Relaxed structures: P42/m PdS(101) on Pm-3m LaAlO3(110)

1 cell of PdS(101) on 3 of LaAlO3(110), with [010] along [1-11]; the film is strained by +1.4% and +0.1% in the plane and −0.9% along its normal. The learned potential PET-MAD placed the film on the substrate, for up to three pairs of terminations. DFT then relaxed up to 6 Å on each side of the interface, with the rest of the substrate held and the rest of the film rigid, and the same atoms of each slab alone.

The interface (21 Al, 21 La, 63 O, 40 Pd and 40 S atoms), relaxed in r2SCAN+rVV10:
185
Lattice="3.7748 5.3384 0 -7.5497 5.3384 0 0 0 56" pbc="T T F"
O -5.662 4.324 7.118
O -1.887 4.324 7.118
O 1.888 4.324 7.118
O 0.001 2.528 8.018
O -3.774 7.867 8.018
O 0.001 7.867 8.018
La -3.774 5.275 8.083
La 0.001 5.275 8.083
La -3.774 10.614 8.083
Al -1.886 2.825 8.192
Al 1.889 2.824 8.192
Al -1.886 8.163 8.192
O -5.661 6.617 9.327
O -1.886 6.617 9.327
O 1.889 6.617 9.327
O -1.887 3.895 9.644
O 1.887 3.895 9.644
O -1.887 9.234 9.644
O 0 0.019 10.802
La -0.002 2.647 10.828
Al -5.661 5.342 10.802
Al -1.886 5.342 10.802
Al 1.888 5.342 10.802
O -3.774 5.357 10.802
O 0 5.357 10.802
La -3.777 7.986 10.828
La -0.002 7.985 10.828
O -1.887 1.38 12.096
O -5.662 6.718 12.096
O -1.887 6.718 12.096
O -5.66 4.064 12.21
O -1.885 4.064 12.21
O 1.889 4.064 12.21
La 0 0 13.478
O -3.775 2.669 13.478
Al -1.887 2.669 13.478
O 0 2.669 13.478
Al 1.887 2.669 13.478
La -3.775 5.338 13.478
La 0 5.338 13.478
O -3.775 8.008 13.478
Al -1.887 8.008 13.478
O -1.887 1.335 14.813
O -5.662 4.004 14.813
O -1.887 4.004 14.813
O 1.887 4.004 14.813
O -5.662 6.673 14.813
O -1.887 6.673 14.813
O 0 0 16.147
La -3.775 2.669 16.147
La 0 2.669 16.147
Al -5.662 5.338 16.147
O -3.775 5.338 16.147
Al -1.887 5.338 16.147
O 0 5.338 16.147
Al 1.887 5.338 16.147
La -3.775 8.008 16.147
O -1.887 1.335 17.482
O -5.662 4.004 17.482
O -1.887 4.004 17.482
O 1.887 4.004 17.482
O -5.662 6.673 17.482
O -1.887 6.673 17.482
La 0 0 18.816
O -3.775 2.669 18.816
Al -1.887 2.669 18.816
O 0 2.669 18.816
Al 1.887 2.669 18.816
La -3.775 5.338 18.816
La 0 5.338 18.816
O -3.775 8.008 18.816
Al -1.887 8.008 18.816
O 1.897 4.097 20.047
O -1.88 4.043 20.114
O -5.671 4.063 20.107
O -1.876 1.381 20.217
O -5.681 6.739 20.241
O -1.88 6.734 20.221
La -0.031 2.633 21.448
O -3.76 5.367 21.44
La -3.767 2.67 21.48
Al -5.63 5.336 21.523
Al -1.905 5.337 21.509
Al 1.881 5.319 21.487
O -0.018 5.392 21.479
La -3.753 7.993 21.47
O -7.541 5.335 21.563
O 1.778 3.824 22.548
O -1.873 3.9 22.722
O -1.783 9.265 22.709
O -1.915 6.548 23.046
O 1.886 6.548 23.013
O -5.613 6.528 23.052
Al 1.917 2.771 23.985
O -3.752 8.049 23.965
Al -1.899 2.747 24.122
La -0.04 5.269 24.131
Al -1.881 8.121 24.078
O 0.01 2.513 24.221
O -0.004 7.879 24.179
La -7.481 5.32 24.257
La -3.771 5.257 24.456
O 1.946 4.267 24.979
O -1.933 4.123 25.332
O -5.683 4.119 25.366
S -4.088 7.368 26.741
Pd 1.839 3.792 26.927
S 0.352 5.552 26.933
Pd -1.99 8.388 27.304
Pd -1.863 4.981 27.376
S -4.02 4.384 28.321
S -0.662 1.178 28.582
Pd -4.944 6.492 28.702
Pd 0.802 6.73 28.794
S -1.564 6.737 28.858
S 1.811 3.315 29.093
Pd -0.334 3.111 29.909
Pd -4.011 9.976 29.959
S -2.441 2.488 30.715
S -5.808 5.671 30.661
Pd -4.096 4.095 30.823
Pd -2.045 6.505 31.137
S -0.296 4.932 31.36
S -3.641 8.159 31.386
Pd 1.653 5.992 32.139
Pd -5.746 7.474 32.173
S -0.329 1.855 33.112
S -4.553 3.91 33.136
Pd -1.206 4.006 33.291
Pd -3.095 9.343 33.291
S 2.141 4.099 33.446
S -2.084 6.157 33.47
Pd -4.219 5.875 34.406
Pd -0.291 7.358 34.443
S -2.114 3.098 35.222
S -6.326 5.175 35.221
Pd -0.404 1.494 35.438
Pd 1.67 3.917 35.722
S 0.044 5.573 35.937
S -4.17 7.653 35.935
Pd -2.218 8.73 36.717
Pd -2.068 4.873 36.751
S -0.875 1.31 37.714
S -4.2 4.593 37.69
Pd -5.078 6.744 37.868
Pd 0.583 6.743 37.869
S 1.594 3.556 38.047
S -1.731 6.836 38.023
Pd -0.541 3.274 38.984
Pd -4.163 10.095 39.02
S -2.648 2.574 39.798
S -5.986 5.836 39.8
Pd -4.276 4.231 40.016
Pd -2.202 6.655 40.3
S -0.492 5.053 40.512
S -3.828 8.31 40.515
Pd 1.46 6.129 41.294
Pd -5.94 7.611 41.329
S -0.522 1.992 42.267
S -4.747 4.047 42.291
Pd -1.4 4.144 42.446
Pd -3.289 9.48 42.446
S 1.948 4.236 42.601
S -2.278 6.294 42.625
Pd -4.412 6.012 43.561
Pd -0.485 7.495 43.598
S -2.326 3.246 44.365
S -6.537 5.328 44.359
Pd -0.624 1.645 44.589
Pd 1.444 4.032 44.874
S -0.168 5.72 45.122
S -4.381 7.782 45.093
Pd -2.431 8.847 45.839
Pd -2.277 5.043 45.89
S -4.442 4.786 46.703
S -1.175 1.459 46.848
Pd 0.306 6.843 47.103
Pd -5.274 6.912 47.066
S 1.339 3.68 47.197
S -2.012 6.983 47.248
Pd -0.902 3.501 47.886
Pd 3.246 4.885 47.865
S -2.901 2.893 48.906
Pd -4.571 4.407 48.887
S -6.325 5.915 48.931

The strained slab of P42/m PdS(101) alone (40 Pd and 40 S atoms), relaxed in r2SCAN+rVV10:
80
Lattice="3.7748 5.3384 0 -7.5497 5.3384 0 0 0 35.84" pbc="T T F"
Pd 1.952 3.766 6.914
S 0.272 5.291 6.853
S -3.841 7.574 6.864
Pd -1.725 4.684 7.872
Pd -2.073 8.592 7.903
S -0.608 1.183 8.553
S -3.951 4.485 8.6
Pd -4.886 6.601 8.749
Pd 0.848 6.659 8.687
S -1.439 6.698 8.922
S 1.817 3.383 9.091
Pd -0.342 3.12 9.886
Pd -3.968 10.005 9.961
S -2.443 2.437 10.67
S -5.779 5.719 10.7
Pd -4.055 4.134 10.914
Pd -2.005 6.506 11.188
S -0.282 4.922 11.408
S -3.623 8.172 11.422
Pd 1.657 6.006 12.192
Pd -5.743 7.488 12.226
S -0.325 1.869 13.165
S -4.55 3.924 13.189
Pd -1.202 4.02 13.344
Pd -3.092 9.357 13.344
S 2.145 4.112 13.498
S -2.081 6.171 13.522
Pd -4.215 5.889 14.459
Pd -0.287 7.371 14.495
S -2.111 3.112 15.275
S -6.322 5.189 15.273
Pd -0.4 1.507 15.491
Pd 1.673 3.931 15.775
S 0.047 5.586 15.99
S -4.166 7.667 15.987
Pd -2.065 4.887 16.804
Pd -2.215 8.743 16.77
S -4.197 4.607 17.742
S -0.871 1.323 17.767
Pd -5.074 6.758 17.921
Pd 0.586 6.756 17.921
S 1.597 3.57 18.1
S -1.727 6.85 18.076
Pd -0.537 3.288 19.037
Pd -4.159 10.109 19.073
S -2.644 2.588 19.851
S -5.982 5.849 19.853
Pd -4.272 4.245 20.068
Pd -2.198 6.669 20.352
S -0.488 5.066 20.565
S -3.825 8.324 20.568
Pd 1.463 6.143 21.347
Pd 1.613 2.286 21.381
S -0.519 2.006 22.32
S -4.743 4.061 22.344
Pd -1.396 4.157 22.499
Pd -3.285 9.494 22.499
S 1.951 4.249 22.654
S -2.274 6.308 22.677
Pd -4.409 6.026 23.614
Pd -0.481 7.508 23.651
S -2.322 3.26 24.417
S -6.533 5.341 24.412
Pd -0.62 1.659 24.642
Pd 1.448 4.045 24.927
S -4.378 7.796 25.146
S -0.164 5.734 25.175
Pd -2.274 5.057 25.943
Pd -2.427 8.861 25.892
S -4.438 4.8 26.756
S -1.171 1.472 26.901
Pd -5.271 6.926 27.119
S 1.342 3.694 27.25
Pd 0.31 6.857 27.155
S -2.009 6.997 27.3
Pd -0.899 3.515 27.939
Pd 3.25 4.899 27.918
Pd -4.567 4.421 28.939
S -2.897 2.906 28.959
S -6.322 5.929 28.984

The interface (21 Al, 21 La, 63 O, 40 Pd and 40 S atoms), relaxed in r2SCAN+rVV10:
185
Lattice="3.7748 5.3384 0 -7.5497 5.3384 0 0 0 56" pbc="T T F"
O -5.662 4.324 6.959
O -1.887 4.324 6.959
O 1.888 4.324 6.959
O 0.001 2.528 7.86
La -3.774 5.275 7.924
La 0.001 5.275 7.924
O -3.774 7.867 7.86
O 0.001 7.867 7.86
La -3.774 10.614 7.924
Al -1.886 2.825 8.033
Al 1.889 2.824 8.033
Al -1.886 8.163 8.033
O -5.661 6.617 9.168
O -1.886 6.617 9.168
O 1.889 6.617 9.168
O -1.887 3.895 9.485
O 1.887 3.895 9.485
O -1.887 9.234 9.485
O 0 0.019 10.644
Al -5.661 5.342 10.643
Al -1.886 5.342 10.643
Al 1.888 5.342 10.643
O -3.774 5.357 10.644
O 0 5.357 10.644
La -0.002 2.647 10.669
La -3.777 7.986 10.669
La -0.002 7.985 10.669
O -1.887 1.38 11.937
O -5.662 6.718 11.937
O -1.887 6.718 11.937
O -5.66 4.064 12.052
O -1.885 4.064 12.052
O 1.889 4.064 12.052
La 0 0 13.319
O -3.775 2.669 13.319
Al -1.887 2.669 13.319
O 0 2.669 13.319
Al 1.887 2.669 13.319
La -3.775 5.338 13.319
La 0 5.338 13.319
O -3.775 8.008 13.319
Al -1.887 8.008 13.319
O -1.887 1.335 14.654
O -5.662 4.004 14.654
O -1.887 4.004 14.654
O 1.887 4.004 14.654
O -5.662 6.673 14.654
O -1.887 6.673 14.654
O 0 0 15.989
La -3.775 2.669 15.989
La 0 2.669 15.989
Al -5.662 5.338 15.989
O -3.775 5.338 15.989
Al -1.887 5.338 15.989
O 0 5.338 15.989
Al 1.887 5.338 15.989
La -3.775 8.008 15.989
O -1.887 1.335 17.323
O -5.662 4.004 17.323
O -1.887 4.004 17.323
O 1.887 4.004 17.323
O -5.662 6.673 17.323
O -1.887 6.673 17.323
La 0 0 18.658
O -3.775 2.669 18.658
Al -1.887 2.669 18.658
O 0 2.669 18.658
Al 1.887 2.669 18.658
La -3.775 5.338 18.658
La 0 5.338 18.658
O -3.775 8.008 18.658
Al -1.887 8.008 18.658
O -5.659 4.064 19.941
O 1.882 4.071 19.913
O -1.888 4.043 19.971
O -1.902 6.719 20.04
O -1.879 1.39 20.054
O -5.66 6.727 20.068
O -0.008 0.03 21.347
La 0.008 2.665 21.281
Al 1.874 5.332 21.328
O -0.002 5.384 21.297
La -3.763 8.001 21.333
La -0.037 7.991 21.323
Al -5.669 5.334 21.36
O -3.771 5.336 21.37
Al -1.875 5.349 21.35
O 1.843 3.867 22.453
O -1.914 9.239 22.526
O -1.806 3.974 22.616
O 1.861 6.54 22.838
O -1.904 6.622 22.782
O -5.639 6.581 22.863
Al -1.896 2.705 23.854
Al 1.867 2.826 23.913
O 0.023 7.962 23.901
La -3.754 5.376 24.038
O -3.806 7.965 24.013
Al -1.868 8.126 23.987
O -0.015 2.52 24.059
La -3.791 10.629 24.093
La -0.01 5.289 24.177
O 1.843 4.295 24.996
O -5.627 4.415 25.007
O -1.951 3.936 25.214
S -1.692 6.872 26.101
S -2.575 3.717 26.757
Pd -2.61 9.086 26.854
Pd -3.332 5.769 27.4
Pd 0.387 6.891 27.362
S 0.127 4.624 27.97
Pd 2.168 3.688 28.411
S -3.45 7.854 28.483
Pd -7 5.881 28.558
S -1.49 1.66 28.742
S -4.942 4.937 28.832
Pd -1.485 3.942 29.59
Pd -1.429 8.1 29.676
S -1.987 6.006 30.604
S 2.164 4.052 30.653
Pd 1.345 6.181 30.739
Pd -4.348 6.15 30.759
S -3.226 2.996 30.901
S -6.671 6.306 30.927
Pd 0.462 3.064 31.877
Pd -3.401 9.544 31.913
S 0.42 5.284 32.691
S -3.768 7.344 32.693
Pd -1.685 6.267 32.909
Pd -3.279 3.503 33.193
S -1.198 2.425 33.406
S -5.381 4.485 33.408
Pd 2.213 5.565 34.188
Pd -5.426 6.709 34.222
S 1.677 3.474 35.161
S -1.669 6.772 35.185
Pd -0.643 3.584 35.339
Pd -2.53 8.925 35.34
S -2.964 3.695 35.518
S -7.164 5.736 35.494
Pd -3.409 5.802 36.455
Pd 0.277 6.943 36.491
S -0.09 4.743 37.271
S -3.452 8.022 37.269
Pd 1.993 3.666 37.486
Pd 0.399 0.903 37.771
S -1.703 1.884 37.986
S -5.07 5.163 37.983
Pd -1.748 4.108 38.8
Pd -1.659 8.303 38.765
S -2.195 6.212 39.738
S 2.01 4.171 39.762
Pd -4.515 6.322 39.917
Pd 1.148 6.324 39.917
S 0.714 1.094 40.096
S -3.486 3.135 40.072
Pd 0.269 3.201 41.032
Pd -3.595 9.681 41.069
S 0.226 5.421 41.846
S -3.961 7.481 41.849
Pd -1.879 6.404 42.064
Pd -3.473 3.64 42.348
S -1.392 2.562 42.561
S -5.575 4.622 42.563
Pd 2.019 5.702 43.343
Pd -5.62 6.846 43.377
S 1.462 3.614 44.263
S -1.875 6.911 44.331
Pd -0.84 3.737 44.491
Pd -2.706 9.076 44.498
S 0.188 0.54 44.666
S -3.162 3.862 44.668
Pd -3.635 5.952 45.608
Pd 0.051 7.122 45.647
S -0.238 4.936 46.406
S -3.687 8.213 46.449
Pd 1.788 3.789 46.573
Pd 0.197 1.107 46.934
S -5.356 5.283 47.212
S -2.042 2.08 47.272
Pd -1.851 4.346 47.882
Pd -1.69 8.291 47.895
Pd -4.163 6.902 48.281
S -3.294 2.784 48.861
S -2.138 6.282 49.04

The strained slab of P42/m PdS(101) alone (40 Pd and 40 S atoms), relaxed in r2SCAN+rVV10:
80
Lattice="3.7748 5.3384 0 -7.5497 5.3384 0 0 0 36" pbc="T T F"
S -1.484 6.554 6.54
S -3.139 3.539 6.734
Pd -1.564 8.699 7.338
Pd -3.208 5.616 7.835
Pd 0.467 6.726 7.86
S 0.088 4.521 8.502
S -3.377 7.886 8.591
Pd 2.105 3.575 8.885
Pd 0.515 0.89 9.167
S -5.04 5.019 9.222
S -1.554 1.847 9.308
Pd -1.631 4.048 10.043
Pd -1.61 8.21 10.151
S -2.073 6.122 11.047
S 2.095 4.142 11.079
Pd -4.395 6.243 11.201
Pd 1.239 6.289 11.211
S -3.393 3.1 11.368
S -6.7 6.359 11.431
Pd 0.373 3.129 12.324
Pd -3.491 9.608 12.361
S 0.33 5.349 13.139
S -3.857 7.408 13.141
Pd -1.774 6.331 13.356
Pd -3.369 3.568 13.64
S -1.288 2.49 13.853
S -5.471 4.549 13.855
Pd 2.123 5.63 14.635
Pd -5.516 6.774 14.669
S 1.588 3.539 15.608
S -1.758 6.836 15.632
Pd -0.733 3.649 15.787
Pd -2.62 8.989 15.787
S 0.296 0.462 15.941
S -3.053 3.76 15.965
Pd -3.499 5.866 16.902
Pd 0.187 7.007 16.939
S -0.179 4.808 17.718
S -3.542 8.086 17.716
Pd 1.903 3.73 17.934
Pd 0.31 0.967 18.218
S -1.793 1.949 18.433
S -5.159 5.228 18.431
Pd -1.838 4.173 19.247
Pd -1.749 8.367 19.213
S 1.92 4.236 20.21
S -2.284 6.276 20.186
Pd -4.605 6.386 20.364
Pd 1.058 6.389 20.364
S 0.625 1.159 20.543
S -3.576 3.2 20.519
Pd 0.179 3.266 21.48
Pd -3.684 9.745 21.516
S 0.136 5.486 22.294
S -4.051 7.545 22.296
Pd -1.968 6.468 22.511
Pd -3.562 3.705 22.795
S -1.481 2.627 23.008
S -5.665 4.686 23.011
Pd 1.929 5.767 23.79
Pd -5.709 6.91 23.825
S 1.372 3.679 24.71
S -1.964 6.976 24.778
Pd -0.93 3.801 24.939
Pd -2.796 9.141 24.945
S 0.099 0.604 25.113
S -3.251 3.927 25.116
Pd -3.725 6.016 26.055
Pd -0.038 7.187 26.094
S -0.327 5 26.854
S -3.776 8.277 26.896
Pd 1.698 3.854 27.02
Pd 0.108 1.172 27.381
S -2.132 2.145 27.719
S -5.446 5.347 27.66
Pd -1.94 4.41 28.329
Pd -1.78 8.355 28.342
Pd -4.252 6.966 28.728
S -3.383 2.849 29.308
S -2.227 6.346 29.487
